Relaxed crystal structures

Ba7Al4Sb9 (Pmmn), relaxed in r2SCAN+rVV10:
{"group": "Pmmn", "origin": 2, "cell": {"a": 10.854, "b": 18.137, "c": 7.178}, "sites": [["Ba", "2a", 0.25, 0.25, 0.0885], ["Ba", "4e", 0.25, 0.5366, 0.0441], ["Ba", "8g", 0.0233, 0.6257, 0.5475], ["Al", "4e", 0.25, 0.123, 0.7412], ["Al", "4f", 0.5728, 0.25, 0.9409], ["Sb", "2a", 0.25, 0.25, 0.5494], ["Sb", "2b", 0.25, 0.75, 0.3298], ["Sb", "2b", 0.25, 0.75, 0.7894], ["Sb", "4e", 0.25, 0.0085, 0.5193], ["Sb", "8g", 0.0411, 0.1187, 0.9531]]}

Ba5Al2Sb6 (Pbam), relaxed in r2SCAN+rVV10:
{"group": "Pbam", "cell": {"a": 13.427, "b": 15.157, "c": 4.696}, "sites": [["Ba", "2a", 0, 0, 0], ["Ba", "4g", 0.0902, 0.2518, 0], ["Ba", "4g", 0.172, 0.5123, 0], ["Al", "4h", 0.1748, 0.7046, 0.5], ["Sb", "4g", 0.1606, 0.8051, 0], ["Sb", "4h", 0.0054, 0.4052, 0.5], ["Sb", "4h", 0.1632, 0.0972, 0.5]]}
